Relaxed surfaces of TlPt3As (P4/nmm)

Miller indices refer to the conventional cell with roughly a = 5.7 Å, c = 5.9 Å. A slab's termination, or an adsorbate's site, needn't be the most stable one. Unless it was free, the lattice is the bulk crystal's, which may come from another functional.

A (101) slab (6 As, 18 Pt and 6 Tl atoms), relaxed in r2SCAN with the first 10 atoms held:
30
Lattice="5.5987 0 0 0 8.162 0 0 0 25.6136" pbc="T T F"
As 0 3.493 11.295
Pt 1.4 5.522 11.284
Pt 4.199 5.522 11.284
As 2.799 7.552 11.274
Tl 0 0.481 12.303
Pt 2.799 1.163 12.946
Pt 1.4 3.602 13.321
Pt 4.199 3.602 13.321
Pt 0 6.04 13.696
Tl 2.799 6.723 14.34
As 2.799 4.173 6.44
As 0 0.696 7.497
Pt 1.393 2.753 7.735
Pt 4.206 2.753 7.735
Tl 0 5.175 8.237
Pt 2.799 5.09 8.752
Pt 1.379 7.458 9.221
Pt 4.22 7.458 9.221
Pt 0 1.576 9.875
Tl 2.799 2.446 10.265
Pt 1.337 1.643 15.232
Pt 4.262 1.643 15.232
As 2.799 3.607 15.399
As 0 7.686 15.451
Pt 2.799 5.436 16.887
Pt 1.45 7.661 17.351
Pt 4.149 7.661 17.351
Tl 0 4.752 17.537
Pt 0 1.866 17.61
Tl 2.799 1.949 18.323

A (101) slab (6 As, 18 Pt and 6 Tl atoms), relaxed in r2SCAN with the first 15 atoms held:
30
Lattice="5.5987 0 0 0 8.162 0 0 0 25.6136" pbc="T T F"
As 2.799 4.173 5.19
As 0 0.696 6.247
Pt 1.393 2.753 6.485
Pt 4.206 2.753 6.485
Tl 0 5.175 6.987
Pt 2.799 5.09 7.502
Pt 1.379 7.458 7.971
Pt 4.22 7.458 7.971
Pt 0 1.576 8.625
Tl 2.799 2.446 9.015
As 0 3.493 10.045
Pt 1.4 5.522 10.034
Pt 4.199 5.522 10.034
As 2.799 7.552 10.024
Tl 0 0.481 11.053
Pt 2.799 1.334 11.491
Pt 1.418 3.699 12.089
Pt 4.18 3.699 12.089
Pt 0 6.155 12.352
Tl 2.799 6.552 13.09
Pt 1.336 1.568 13.852
Pt 4.262 1.568 13.852
As 2.799 3.515 14.164
As 0 7.664 14.215
Pt 2.799 5.262 15.744
Pt 1.447 7.5 16.107
Pt 4.152 7.5 16.107
Pt 0 1.736 16.252
Tl 0 4.629 16.276
Tl 2.799 1.788 17.02

A (101) slab (6 As, 18 Pt and 6 Tl atoms), relaxed in r2SCAN with the first 15 atoms held:
30
Lattice="5.5987 0 0 0 8.162 0 0 0 25.6136" pbc="T T F"
Tl 2.799 1.949 6.041
Pt 0 1.866 6.754
Tl 0 4.752 6.826
Pt 1.45 7.661 7.012
Pt 4.149 7.661 7.012
Pt 2.799 5.436 7.477
As 0 7.686 8.913
As 2.799 3.607 8.965
Pt 1.337 1.643 9.131
Pt 4.262 1.643 9.131
Tl 2.799 6.723 10.024
Pt 0 6.04 10.667
Pt 1.4 3.602 11.042
Pt 4.199 3.602 11.042
Pt 2.799 1.163 11.418
Tl 0 0.307 11.958
As 0 3.494 13.025
Pt 1.422 5.496 13.08
Pt 4.177 5.496 13.08
As 2.799 7.542 13.219
Tl 2.799 2.474 14.005
Pt 0 1.519 14.37
Pt 1.364 7.421 15.194
Pt 4.235 7.421 15.194
Pt 2.799 5.029 15.602
Tl 0 5.11 16.125
Pt 1.397 2.67 16.541
Pt 4.201 2.67 16.541
As 0 0.665 16.847
As 2.799 4.052 17.885

A (101) slab with OH added as an adsorbate (12 As, 1 H, 1 O, 36 Pt and 12 Tl atoms), relaxed in r2SCAN with the first 30 atoms held:
62
Lattice="5.5987 8.162 0 -5.5987 8.162 0 0 0 25.6136" pbc="T T F"
Tl -2.799 10.111 6.041
Tl 2.799 10.111 6.041
Pt 0 1.866 6.754
Tl 0 4.752 6.826
Pt 0 10.028 6.754
Tl 0 12.914 6.826
Pt -4.149 7.661 7.012
Pt -1.45 7.661 7.012
Pt 1.45 7.661 7.012
Pt 4.149 7.661 7.012
Pt -2.799 5.436 7.477
Pt 2.799 5.436 7.477
As 0 7.686 8.913
As 0 15.848 8.913
As -2.799 11.769 8.965
As 2.799 11.769 8.965
Pt -4.262 9.805 9.131
Pt -1.337 9.805 9.131
Pt 1.337 9.805 9.131
Pt 4.262 9.805 9.131
Tl -2.799 6.723 10.024
Tl 2.799 6.723 10.024
Pt 0 6.04 10.667
Pt 0 14.202 10.667
Pt -1.4 3.602 11.042
Pt 1.4 3.602 11.042
Pt -1.4 11.764 11.042
Pt 1.4 11.764 11.042
Pt -2.799 9.325 11.418
Pt 2.799 9.325 11.418
Tl 0.012 0.333 11.942
Tl -0.012 8.495 11.942
As -0.002 3.512 13.031
Pt 1.403 5.522 13.035
As 0.002 11.674 13.031
Pt -1.403 13.684 13.035
Pt -1.431 5.503 13.081
Pt 1.431 13.665 13.081
As 2.799 7.557 13.18
As -2.799 7.543 13.252
Tl -2.799 10.585 14.017
Tl 2.799 10.644 14.025
Pt -0.031 1.533 14.374
Pt 0.031 9.695 14.374
Pt 1.373 7.391 15.149
Pt 4.226 7.391 15.149
Pt -4.25 7.407 15.22
Pt -1.349 7.407 15.22
Pt 2.799 4.885 15.333
Pt -2.799 5.072 15.596
Tl 0.145 5.125 16.304
Tl -0.145 13.287 16.304
Pt -1.386 2.774 16.537
Pt 1.386 10.936 16.537
Pt 1.426 2.623 16.619
Pt -1.426 10.785 16.619
As -0.095 0.678 16.793
As 0.095 8.84 16.793
As -2.799 4.166 17.873
H -2.799 8.642 18.472
As -2.799 10.958 18.564
O -2.799 9.278 19.199

A (101) slab with OH added as an adsorbate (12 As, 1 H, 1 O, 36 Pt and 12 Tl atoms), relaxed in r2SCAN with the first 30 atoms held:
62
Lattice="5.5987 8.162 0 -5.5987 8.162 0 0 0 25.6136" pbc="T T F"
As -2.799 4.173 5.19
As 2.799 4.173 5.19
As 0 0.696 6.247
As 0 8.858 6.247
Pt -1.393 2.753 6.485
Pt 1.393 2.753 6.485
Pt -1.393 10.915 6.485
Pt 1.393 10.915 6.485
Tl 0 5.175 6.987
Tl 0 13.337 6.987
Pt -2.799 5.09 7.502
Pt 2.799 5.09 7.502
Pt -4.22 7.458 7.971
Pt -1.379 7.458 7.971
Pt 1.379 7.458 7.971
Pt 4.22 7.458 7.971
Pt 0 1.576 8.625
Pt 0 9.738 8.625
Tl -2.799 10.608 9.015
Tl 2.799 10.608 9.015
As 0 3.493 10.045
Pt -1.4 5.522 10.034
Pt 1.4 5.522 10.034
As -2.799 7.552 10.024
As 2.799 7.552 10.024
As 0 11.655 10.045
Pt -1.4 13.684 10.034
Pt 1.4 13.684 10.034
Tl 0 0.481 11.053
Tl 0 8.643 11.053
Pt -2.761 9.48 11.493
Pt 2.702 9.504 11.476
Pt -1.429 3.703 12.066
Pt 1.413 3.666 12.11
Pt -1.404 11.855 12.105
Pt 1.42 11.893 12.104
Pt -0.137 6.165 12.378
Pt 0.08 14.338 12.355
Tl 2.755 6.319 12.977
Tl -2.83 6.778 13.143
Pt 4.298 9.736 13.791
Pt -4.207 9.651 13.88
Pt -1.254 9.718 13.854
Pt 1.437 9.76 13.871
As 2.856 11.762 14.148
As 0.228 7.656 14.225
As -2.786 11.56 14.191
As -0.316 15.754 14.253
Pt -2.579 5.427 15.669
Pt -4.11 7.579 15.821
Pt 2.701 4.964 15.922
Pt -1.434 7.784 15.965
Pt -0.137 1.638 16.177
Tl -0.014 4.559 16.168
Pt 1.429 7.286 16.24
Pt 0.184 9.989 16.23
Pt 4.156 7.133 16.276
Tl 0.253 12.843 16.309
Tl 2.818 9.731 16.948
Tl -2.43 10.436 17.328
O 0.825 1.869 17.994
H -4.797 9.163 18.417

A (101) slab (12 As, 36 Pt and 12 Tl atoms), relaxed in r2SCAN with the first 30 atoms held:
60
Lattice="5.5987 8.162 0 -5.5987 8.162 0 0 0 25.6136" pbc="T T F"
Tl -2.799 10.111 6.041
Tl 2.799 10.111 6.041
Pt 0 1.866 6.754
Tl 0 4.752 6.826
Pt 0 10.028 6.754
Tl 0 12.914 6.826
Pt -4.149 7.661 7.012
Pt -1.45 7.661 7.012
Pt 1.45 7.661 7.012
Pt 4.149 7.661 7.012
Pt -2.799 5.436 7.477
Pt 2.799 5.436 7.477
As 0 7.686 8.913
As 0 15.848 8.913
As -2.799 11.769 8.965
As 2.799 11.769 8.965
Pt -4.262 9.805 9.131
Pt -1.337 9.805 9.131
Pt 1.337 9.805 9.131
Pt 4.262 9.805 9.131
Tl -2.799 6.723 10.024
Tl 2.799 6.723 10.024
Pt 0 6.04 10.667
Pt 0 14.202 10.667
Pt -1.4 3.602 11.042
Pt 1.4 3.602 11.042
Pt -1.4 11.764 11.042
Pt 1.4 11.764 11.042
Pt -2.799 9.325 11.418
Pt 2.799 9.325 11.418
Tl 0.006 0.316 11.935
Tl -0.006 8.478 11.935
As -0.02 3.509 13.03
As 0.02 11.671 13.03
Pt -1.41 5.55 13.113
Pt 1.422 5.504 13.065
Pt -1.422 13.666 13.065
Pt 1.41 13.712 13.113
As 2.799 7.538 13.205
As -2.799 7.585 13.239
Tl -2.799 10.715 13.872
Tl 2.799 10.808 14.025
Pt -0.279 1.516 14.327
Pt 0.279 9.678 14.327
Pt 1.384 7.365 15.217
Pt 4.215 7.365 15.217
Pt -4.237 7.594 15.195
Pt -1.362 7.594 15.195
Pt 2.799 4.874 15.523
Pt -2.799 5.194 15.664
Tl 0.067 5.098 16.123
Tl -0.067 13.26 16.123
Pt 1.436 2.15 16.387
Pt -1.436 10.312 16.387
Pt -1.373 2.823 16.593
Pt 1.373 10.985 16.593
As -0.378 0.63 16.943
As 0.378 8.792 16.943
As -2.799 11.804 17.668
As -2.799 4.216 17.921

A (101) slab with O2H added as an adsorbate (12 As, 1 H, 2 O, 36 Pt and 12 Tl atoms), relaxed in r2SCAN with the first 30 atoms held:
63
Lattice="5.5987 8.162 0 -5.5987 8.162 0 0 0 25.6136" pbc="T T F"
As -2.799 4.173 5.19
As 2.799 4.173 5.19
As 0 0.696 6.247
As 0 8.858 6.247
Pt -1.393 2.753 6.485
Pt 1.393 2.753 6.485
Pt -1.393 10.915 6.485
Pt 1.393 10.915 6.485
Tl 0 5.175 6.987
Tl 0 13.337 6.987
Pt -2.799 5.09 7.502
Pt 2.799 5.09 7.502
Pt -4.22 7.458 7.971
Pt -1.379 7.458 7.971
Pt 1.379 7.458 7.971
Pt 4.22 7.458 7.971
Pt 0 1.576 8.625
Pt 0 9.738 8.625
Tl -2.799 10.608 9.015
Tl 2.799 10.608 9.015
As 0 3.493 10.045
Pt -1.4 5.522 10.034
Pt 1.4 5.522 10.034
As -2.799 7.552 10.024
As 2.799 7.552 10.024
As 0 11.655 10.045
Pt -1.4 13.684 10.034
Pt 1.4 13.684 10.034
Tl 0 0.481 11.053
Tl 0 8.643 11.053
Pt -2.751 9.507 11.437
Pt 2.925 9.529 11.447
Pt -1.362 3.627 12.088
Pt 1.457 3.691 12.061
Pt -1.421 11.842 12.122
Pt 1.421 11.8 12.098
Pt 0.025 6.159 12.393
Pt -0.075 14.314 12.362
Tl -2.876 5.926 13.087
Tl 2.818 6.383 13.074
Pt 1.314 8.725 13.528
Pt -4.417 9.593 13.672
Pt -1.417 9.583 13.839
Pt 4.072 9.828 13.966
As -2.89 11.524 14.163
As 1.967 10.963 14.297
As 0.134 15.709 14.296
As -0.576 7.367 14.42
Pt 2.368 5.194 15.66
Pt 3.802 7.515 15.746
Pt 0.239 10.209 15.866
Pt -1.923 6.247 16.033
Tl -0.253 4.088 16.076
Pt 1.141 7.471 16.07
Pt 0.15 1.372 16.17
Pt 1.964 12.399 16.202
Pt -4.508 6.799 16.306
Tl -2.555 9.062 16.641
Tl -0.758 12.779 16.68
Tl 2.595 9.608 17.499
O -0.378 1.466 18.131
O -0.181 2.814 18.673
H 0.687 2.714 19.087

A (101) slab with O2H added as an adsorbate (12 As, 1 H, 2 O, 36 Pt and 12 Tl atoms), relaxed in r2SCAN with the first 30 atoms held:
63
Lattice="5.5987 8.162 0 -5.5987 8.162 0 0 0 25.6136" pbc="T T F"
As -2.799 4.173 5.19
As 2.799 4.173 5.19
As 0 0.696 6.247
As 0 8.858 6.247
Pt -1.393 2.753 6.485
Pt 1.393 2.753 6.485
Pt -1.393 10.915 6.485
Pt 1.393 10.915 6.485
Tl 0 5.175 6.987
Tl 0 13.337 6.987
Pt -2.799 5.09 7.502
Pt 2.799 5.09 7.502
Pt -4.22 7.458 7.971
Pt -1.379 7.458 7.971
Pt 1.379 7.458 7.971
Pt 4.22 7.458 7.971
Pt 0 1.576 8.625
Pt 0 9.738 8.625
Tl -2.799 10.608 9.015
Tl 2.799 10.608 9.015
As 0 3.493 10.045
Pt -1.4 5.522 10.034
Pt 1.4 5.522 10.034
As -2.799 7.552 10.024
As 2.799 7.552 10.024
As 0 11.655 10.045
Pt -1.4 13.684 10.034
Pt 1.4 13.684 10.034
Tl 0 0.481 11.053
Tl 0 8.643 11.053
Pt 2.916 9.493 11.431
Pt -2.739 9.551 11.433
Pt -1.378 11.802 12.041
Pt 1.45 11.811 12.038
Pt -1.433 3.664 12.156
Pt 1.399 3.664 12.153
Pt -0.053 6.142 12.371
Pt 0.085 14.352 12.403
Tl 2.793 5.948 12.997
Tl -2.737 6.323 13.142
Pt -4.232 8.703 13.551
Pt 1.154 9.367 13.567
Pt 4.245 9.507 13.86
Pt -1.525 9.87 13.884
As 2.608 11.287 14.122
As -3.627 10.978 14.346
As 0.25 7.271 14.466
As -0.51 15.46 14.518
Pt -3.372 4.936 15.613
Pt 3.634 5.899 15.724
Tl -0.289 11.915 15.943
Pt 0.294 1.783 15.951
Pt -1.611 6.904 16.05
Pt -4.224 7.4 16.005
Pt -0.078 9.187 16.075
Pt 1.124 6.468 16.442
Pt 2.081 3.855 16.515
Tl -0.879 4.203 16.621
Tl 2.959 8.798 16.664
Tl -2.626 9.369 17.268
O 2.173 4.467 18.448
O 1.739 5.89 18.527
H 0.958 5.808 19.093

A (101) slab (12 As, 36 Pt and 12 Tl atoms), relaxed in r2SCAN with the first 30 atoms held:
60
Lattice="5.5987 8.162 0 -5.5987 8.162 0 0 0 25.6136" pbc="T T F"
As -2.799 4.173 5.19
As 2.799 4.173 5.19
As 0 0.696 6.247
As 0 8.858 6.247
Pt -1.393 2.753 6.485
Pt 1.393 2.753 6.485
Pt -1.393 10.915 6.485
Pt 1.393 10.915 6.485
Tl 0 5.175 6.987
Tl 0 13.337 6.987
Pt -2.799 5.09 7.502
Pt 2.799 5.09 7.502
Pt -4.22 7.458 7.971
Pt -1.379 7.458 7.971
Pt 1.379 7.458 7.971
Pt 4.22 7.458 7.971
Pt 0 1.576 8.625
Pt 0 9.738 8.625
Tl -2.799 10.608 9.015
Tl 2.799 10.608 9.015
As 0 3.493 10.045
Pt -1.4 5.522 10.034
Pt 1.4 5.522 10.034
As -2.799 7.552 10.024
As 2.799 7.552 10.024
As 0 11.655 10.045
Pt -1.4 13.684 10.034
Pt 1.4 13.684 10.034
Tl 0 0.481 11.053
Tl 0 8.643 11.053
Pt -2.757 9.503 11.441
Pt 2.917 9.53 11.434
Pt -1.358 3.627 12.08
Pt 1.46 3.695 12.063
Pt -1.416 11.829 12.126
Pt 1.432 11.806 12.087
Pt -0.056 14.302 12.344
Pt 0.01 6.168 12.408
Tl -2.861 5.925 13.111
Tl 2.829 6.327 13.068
Pt 1.341 8.663 13.517
Pt -4.386 9.611 13.681
Pt -1.373 9.562 13.867
Pt 4.093 9.794 13.915
As -2.863 11.491 14.169
As 1.975 10.922 14.259
As 0.141 15.715 14.259
As -0.536 7.349 14.487
Pt 2.352 5.14 15.675
Pt 3.828 7.403 15.737
Pt 0.332 10.126 15.894
Pt -1.987 6.232 16.005
Tl -0.259 4.067 16.141
Pt 1.199 7.466 16.116
Pt 0 1.337 16.189
Pt 1.938 12.371 16.166
Pt -4.591 6.747 16.291
Tl -2.745 9.018 16.655
Tl -0.784 12.675 16.735
Tl 2.894 9.697 17.283
